Relaxed structures from a DFT study of Mo(CO) adsorbed on Mo(110) precovered with 8.0 O per nm²

They can include metastable forms and reference structures, such as a clean host or a free molecule. Learned potentials proposed many of the starting structures, and made any amorphous part.

A slab (CMo65O10), relaxed in rev-vdW-DF2 with the first 32 atoms held:
76
Lattice="10.9074 0 0 -3.6358 10.2836 0 0 0 22.5" pbc="T T F"
Mo 0 0 6
Mo 2.727 0 6
Mo 5.454 0 6
Mo 8.181 0 6
Mo -0.909 2.571 6
Mo 1.818 2.571 6
Mo 4.545 2.571 6
Mo 7.272 2.571 6
Mo -1.818 5.142 6
Mo 0.909 5.142 6
Mo 3.636 5.142 6
Mo 6.363 5.142 6
Mo -2.727 7.713 6
Mo 0 7.713 6
Mo 2.727 7.713 6
Mo 5.454 7.713 6
Mo 0.909 1.285 8.226
Mo 3.636 1.285 8.226
Mo 6.363 1.285 8.226
Mo 9.089 1.285 8.226
Mo 0 3.856 8.226
Mo 2.727 3.856 8.226
Mo 5.454 3.856 8.226
Mo 8.181 3.856 8.226
Mo -0.909 6.427 8.226
Mo 1.818 6.427 8.226
Mo 4.545 6.427 8.226
Mo 7.272 6.427 8.226
Mo -1.818 8.998 8.226
Mo 0.909 8.998 8.226
Mo 3.636 8.998 8.226
Mo 6.363 8.998 8.226
Mo 2.7 0.013 10.413
Mo 1.838 2.563 10.423
Mo 0.917 5.144 10.439
Mo 6.34 5.159 10.436
Mo -0.02 7.734 10.447
Mo 1.803 10.277 10.434
Mo -0.903 2.58 10.492
Mo 4.535 2.57 10.49
Mo 7.259 2.577 10.487
Mo 3.615 5.133 10.475
Mo 9.076 5.154 10.491
Mo 2.728 7.705 10.503
Mo 5.445 7.702 10.472
Mo 8.161 7.736 10.506
Mo 4.559 10.265 10.463
Mo 7.275 10.264 10.478
Mo 1.05 1.286 12.645
Mo -0.006 3.839 12.64
Mo 0.787 9.072 12.57
Mo 3.724 1.297 12.67
Mo 6.473 1.288 12.678
Mo 9.128 1.274 12.709
Mo 5.47 3.912 12.677
Mo 8.032 3.94 12.704
Mo -0.888 6.356 12.667
Mo 4.605 6.385 12.676
Mo 7.226 6.441 12.671
Mo 1.716 6.49 12.694
Mo 3.514 9.055 12.704
Mo 2.603 3.942 12.755
Mo -1.847 8.987 12.772
Mo 6.262 9.117 12.9
O 5.102 2.319 13.82
O -1.352 4.739 13.839
O -2.265 7.276 13.835
O 2.066 8.147 13.824
O -0.281 2.205 13.937
O 7.818 2.248 13.885
O 2.419 2.296 13.864
O 3.116 5.518 13.858
O 4.829 8.01 13.861
Mo 10.815 0.227 14.652
C 7.108 8.71 15.519
O 6.998 7.727 16.129

A slab (CMo65O10), relaxed in rev-vdW-DF2 with the first 32 atoms held:
76
Lattice="10.9074 0 0 -3.6358 10.2836 0 0 0 22.5" pbc="T T F"
Mo 0 0 6
Mo 2.727 0 6
Mo 5.454 0 6
Mo 8.181 0 6
Mo -0.909 2.571 6
Mo 1.818 2.571 6
Mo 4.545 2.571 6
Mo 7.272 2.571 6
Mo -1.818 5.142 6
Mo 0.909 5.142 6
Mo 3.636 5.142 6
Mo 6.363 5.142 6
Mo -2.727 7.713 6
Mo 0 7.713 6
Mo 2.727 7.713 6
Mo 5.454 7.713 6
Mo 0.909 1.285 8.226
Mo 3.636 1.285 8.226
Mo 6.363 1.285 8.226
Mo 9.089 1.285 8.226
Mo 0 3.856 8.226
Mo 2.727 3.856 8.226
Mo 5.454 3.856 8.226
Mo 8.181 3.856 8.226
Mo -0.909 6.427 8.226
Mo 1.818 6.427 8.226
Mo 4.545 6.427 8.226
Mo 7.272 6.427 8.226
Mo -1.818 8.998 8.226
Mo 0.909 8.998 8.226
Mo 3.636 8.998 8.226
Mo 6.363 8.998 8.226
Mo -0.884 2.556 10.45
Mo 7.269 2.573 10.421
Mo -1.796 5.162 10.419
Mo 1.823 10.252 10.401
Mo 10.875 0.011 10.461
Mo 1.792 2.589 10.469
Mo 4.518 2.575 10.466
Mo 0.909 5.131 10.479
Mo 3.626 5.147 10.483
Mo 6.343 5.172 10.514
Mo 0.019 7.694 10.498
Mo 2.732 7.71 10.478
Mo 5.425 7.736 10.507
Mo 8.143 7.744 10.481
Mo -0.921 10.282 10.464
Mo 4.551 10.282 10.455
Mo 3.678 1.249 12.576
Mo 6.321 1.286 12.602
Mo 8.231 3.866 12.557
Mo -1.885 9.006 12.61
Mo 0.947 1.301 12.706
Mo 9.098 1.384 12.667
Mo 5.466 3.892 12.695
Mo 1.866 6.399 12.692
Mo 7.264 6.373 12.698
Mo -0.997 6.464 12.68
Mo 0.845 9.05 12.684
Mo 3.551 9.113 12.703
Mo -0.054 3.921 12.76
Mo 2.772 3.859 12.754
Mo 4.467 6.457 12.776
Mo 6.305 8.982 12.829
O -0.57 8.116 13.82
O 2.446 2.191 13.861
O -0.379 2.263 13.883
O 4.159 4.779 13.935
O 0.409 5.525 13.861
O 5.939 7.298 13.919
O 2.208 8.059 13.854
O -3.117 9.898 13.89
O 6.972 4.644 13.996
C 7.759 0.623 14.371
Mo 7.262 2.545 14.479
O 4.708 9.753 14.504

A slab (CMo65O10), relaxed in rev-vdW-DF2 with the first 32 atoms held:
76
Lattice="10.9074 0 0 -3.6358 10.2836 0 0 0 22.5" pbc="T T F"
Mo 0 0 6
Mo 2.727 0 6
Mo 5.454 0 6
Mo 8.181 0 6
Mo -0.909 2.571 6
Mo 1.818 2.571 6
Mo 4.545 2.571 6
Mo 7.272 2.571 6
Mo -1.818 5.142 6
Mo 0.909 5.142 6
Mo 3.636 5.142 6
Mo 6.363 5.142 6
Mo -2.727 7.713 6
Mo 0 7.713 6
Mo 2.727 7.713 6
Mo 5.454 7.713 6
Mo 0.909 1.285 8.226
Mo 3.636 1.285 8.226
Mo 6.363 1.285 8.226
Mo 9.089 1.285 8.226
Mo 0 3.856 8.226
Mo 2.727 3.856 8.226
Mo 5.454 3.856 8.226
Mo 8.181 3.856 8.226
Mo -0.909 6.427 8.226
Mo 1.818 6.427 8.226
Mo 4.545 6.427 8.226
Mo 7.272 6.427 8.226
Mo -1.818 8.998 8.226
Mo 0.909 8.998 8.226
Mo 3.636 8.998 8.226
Mo 6.363 8.998 8.226
Mo 2.721 0.006 10.396
Mo 0.922 5.125 10.448
Mo 6.332 5.123 10.419
Mo -0.002 7.739 10.43
Mo -2.707 7.764 10.409
Mo -3.625 10.278 10.436
Mo 1.809 10.276 10.43
Mo 4.553 10.275 10.442
Mo 1.813 2.546 10.491
Mo 4.525 2.549 10.483
Mo 7.27 2.548 10.515
Mo 9.986 2.565 10.526
Mo 3.619 5.133 10.526
Mo 9.07 5.126 10.466
Mo 2.746 7.696 10.516
Mo 5.432 7.747 10.494
Mo 7.238 6.443 12.435
Mo -0.862 6.353 12.587
Mo 0.801 9.048 12.576
Mo 1.005 1.212 12.681
Mo 3.729 1.277 12.667
Mo 6.49 1.295 12.678
Mo 9.194 1.253 12.701
Mo -0.001 3.876 12.7
Mo 5.427 3.863 12.678
Mo 1.733 6.512 12.674
Mo -1.86 8.962 12.661
Mo 3.591 9.034 12.682
Mo 6.292 8.994 12.732
Mo 2.588 3.909 12.844
Mo 8.061 3.956 12.89
Mo 4.529 6.318 12.851
O -0.299 2.209 13.849
O 5.109 2.212 13.842
O 2.095 8.19 13.827
O 2.376 2.221 13.868
O 7.873 2.171 13.926
O 2.952 5.511 13.946
O 4.887 8.078 13.901
O 7.728 8.016 14.068
O -1.17 4.855 14.151
C 6.703 5.169 14.172
O 5.422 5.084 14.503
Mo 8.345 6.193 14.649

A slab (CMo65O10), relaxed in rev-vdW-DF2 with the first 32 atoms held:
76
Lattice="10.9074 0 0 -3.6358 10.2836 0 0 0 22.5" pbc="T T F"
Mo 0 0 6
Mo 2.727 0 6
Mo 5.454 0 6
Mo 8.181 0 6
Mo -0.909 2.571 6
Mo 1.818 2.571 6
Mo 4.545 2.571 6
Mo 7.272 2.571 6
Mo -1.818 5.142 6
Mo 0.909 5.142 6
Mo 3.636 5.142 6
Mo 6.363 5.142 6
Mo -2.727 7.713 6
Mo 0 7.713 6
Mo 2.727 7.713 6
Mo 5.454 7.713 6
Mo 0.909 1.285 8.226
Mo 3.636 1.285 8.226
Mo 6.363 1.285 8.226
Mo 9.089 1.285 8.226
Mo 0 3.856 8.226
Mo 2.727 3.856 8.226
Mo 5.454 3.856 8.226
Mo 8.181 3.856 8.226
Mo -0.909 6.427 8.226
Mo 1.818 6.427 8.226
Mo 4.545 6.427 8.226
Mo 7.272 6.427 8.226
Mo -1.818 8.998 8.226
Mo 0.909 8.998 8.226
Mo 3.636 8.998 8.226
Mo 6.363 8.998 8.226
Mo 2.708 0.004 10.437
Mo 1.832 2.567 10.403
Mo 0.917 5.14 10.421
Mo 6.352 5.157 10.434
Mo 5.426 0.013 10.459
Mo 4.53 2.58 10.474
Mo 7.252 2.581 10.496
Mo 9.991 2.589 10.501
Mo 3.633 5.123 10.476
Mo 9.08 5.159 10.483
Mo -0.019 7.732 10.455
Mo 2.736 7.696 10.5
Mo 5.445 7.699 10.469
Mo 8.158 7.737 10.501
Mo 4.551 10.274 10.471
Mo 7.269 10.264 10.48
Mo 0.98 1.315 12.553
Mo 2.667 3.92 12.636
Mo 0.875 9.024 12.574
Mo 3.582 1.289 12.717
Mo 6.412 1.287 12.692
Mo 9.062 1.274 12.719
Mo 0.045 3.803 12.663
Mo 5.492 3.912 12.687
Mo 8.063 3.949 12.712
Mo -0.851 6.342 12.665
Mo 4.648 6.386 12.672
Mo 1.743 6.465 12.695
Mo 7.257 6.465 12.66
Mo 3.529 9.058 12.711
Mo -1.848 9.008 12.837
Mo 6.283 9.103 12.873
O 4.959 2.363 13.825
O -1.327 4.72 13.84
O 3.14 5.441 13.821
O -2.206 7.249 13.849
O 2.13 8.081 13.838
O -0.294 2.191 13.937
O 7.759 2.261 13.889
O 4.847 8.019 13.86
O -0.323 9.913 13.911
Mo -0.052 0.234 14.611
C 7.196 8.715 15.498
O 7.096 7.745 16.128

A slab (CMo65O10), relaxed in rev-vdW-DF2 with the first 32 atoms held:
76
Lattice="10.9074 0 0 -3.6358 10.2836 0 0 0 22.5" pbc="T T F"
Mo 0 0 6
Mo 2.727 0 6
Mo 5.454 0 6
Mo 8.181 0 6
Mo -0.909 2.571 6
Mo 1.818 2.571 6
Mo 4.545 2.571 6
Mo 7.272 2.571 6
Mo -1.818 5.142 6
Mo 0.909 5.142 6
Mo 3.636 5.142 6
Mo 6.363 5.142 6
Mo -2.727 7.713 6
Mo 0 7.713 6
Mo 2.727 7.713 6
Mo 5.454 7.713 6
Mo 0.909 1.285 8.226
Mo 3.636 1.285 8.226
Mo 6.363 1.285 8.226
Mo 9.089 1.285 8.226
Mo 0 3.856 8.226
Mo 2.727 3.856 8.226
Mo 5.454 3.856 8.226
Mo 8.181 3.856 8.226
Mo -0.909 6.427 8.226
Mo 1.818 6.427 8.226
Mo 4.545 6.427 8.226
Mo 7.272 6.427 8.226
Mo -1.818 8.998 8.226
Mo 0.909 8.998 8.226
Mo 3.636 8.998 8.226
Mo 6.363 8.998 8.226
Mo 2.714 0.014 10.422
Mo 6.367 5.147 10.441
Mo 0.954 5.165 10.416
Mo -3.619 10.281 10.442
Mo 1.804 10.271 10.444
Mo 4.548 10.275 10.425
Mo 1.829 2.545 10.487
Mo 7.267 2.537 10.466
Mo 10.005 2.547 10.474
Mo 4.537 2.569 10.5
Mo 3.647 5.138 10.482
Mo -1.81 5.152 10.478
Mo -2.719 7.715 10.49
Mo -0.004 7.725 10.469
Mo 2.746 7.711 10.503
Mo 5.463 7.717 10.492
Mo 9.173 1.227 12.642
Mo 0.104 3.916 12.573
Mo 5.47 3.855 12.642
Mo 0.803 9.031 12.589
Mo 3.712 1.26 12.688
Mo 6.517 1.269 12.683
Mo 8.133 3.885 12.678
Mo -0.867 6.295 12.692
Mo 7.26 6.338 12.721
Mo 4.637 6.35 12.708
Mo 1.756 6.488 12.687
Mo -1.872 9.001 12.662
Mo 3.55 9.044 12.691
Mo 6.298 8.954 12.659
Mo 0.97 1.201 12.8
Mo 2.692 3.912 12.823
O 5.128 2.259 13.814
O 7.703 8.026 13.823
O 2.106 8.14 13.834
O 4.896 8.059 13.843
O 2.397 2.228 13.897
O 3.14 5.531 13.876
O 7.939 2.225 14.016
O 8.65 5.435 13.976
O -0.419 1.202 14.331
Mo -1.074 3.067 14.528
C 0.513 4.027 15.321
O 1.326 4.538 15.977

A slab (Mo64O9), relaxed in rev-vdW-DF2 with the first 32 atoms held:
73
Lattice="10.9074 0 0 -3.6358 10.2836 0 0 0 22.5" pbc="T T F"
Mo 0 0 6
Mo 2.727 0 6
Mo 5.454 0 6
Mo 8.181 0 6
Mo -0.909 2.571 6
Mo 1.818 2.571 6
Mo 4.545 2.571 6
Mo 7.272 2.571 6
Mo -1.818 5.142 6
Mo 0.909 5.142 6
Mo 3.636 5.142 6
Mo 6.363 5.142 6
Mo -2.727 7.713 6
Mo 0 7.713 6
Mo 2.727 7.713 6
Mo 5.454 7.713 6
Mo 0.909 1.285 8.226
Mo 3.636 1.285 8.226
Mo 6.363 1.285 8.226
Mo 9.089 1.285 8.226
Mo 0 3.856 8.226
Mo 2.727 3.856 8.226
Mo 5.454 3.856 8.226
Mo 8.181 3.856 8.226
Mo -0.909 6.427 8.226
Mo 1.818 6.427 8.226
Mo 4.545 6.427 8.226
Mo 7.272 6.427 8.226
Mo -1.818 8.998 8.226
Mo 0.909 8.998 8.226
Mo 3.636 8.998 8.226
Mo 6.363 8.998 8.226
Mo -0.891 2.544 10.445
Mo 1.837 10.281 10.436
Mo 4.551 10.276 10.424
Mo 2.707 0.014 10.476
Mo 10.871 0.021 10.455
Mo 1.783 2.589 10.474
Mo 4.505 2.589 10.468
Mo 7.271 2.562 10.454
Mo -1.8 5.125 10.458
Mo 0.913 5.139 10.476
Mo 3.622 5.148 10.473
Mo 6.347 5.154 10.517
Mo 0.017 7.703 10.502
Mo 2.735 7.723 10.48
Mo 5.433 7.726 10.473
Mo 8.158 7.74 10.467
Mo 3.697 1.257 12.59
Mo 6.362 1.283 12.556
Mo 9.008 1.294 12.642
Mo 8.21 3.863 12.572
Mo -1.898 9.018 12.609
Mo 0.909 1.332 12.738
Mo 5.518 3.827 12.705
Mo 2.763 3.869 12.742
Mo 1.869 6.403 12.698
Mo 4.472 6.449 12.725
Mo 7.302 6.398 12.681
Mo -0.979 6.496 12.685
Mo 3.534 9.04 12.677
Mo 6.261 9.002 12.705
Mo 0.811 9.062 12.702
Mo -0.023 3.943 12.755
O -0.607 2.328 13.828
O 6.964 4.736 13.849
O -0.604 8.139 13.85
O -3.188 9.923 13.837
O 2.428 2.187 13.851
O 4.188 4.764 13.889
O 0.4 5.545 13.871
O 5.926 7.343 13.855
O 2.211 8.095 13.857
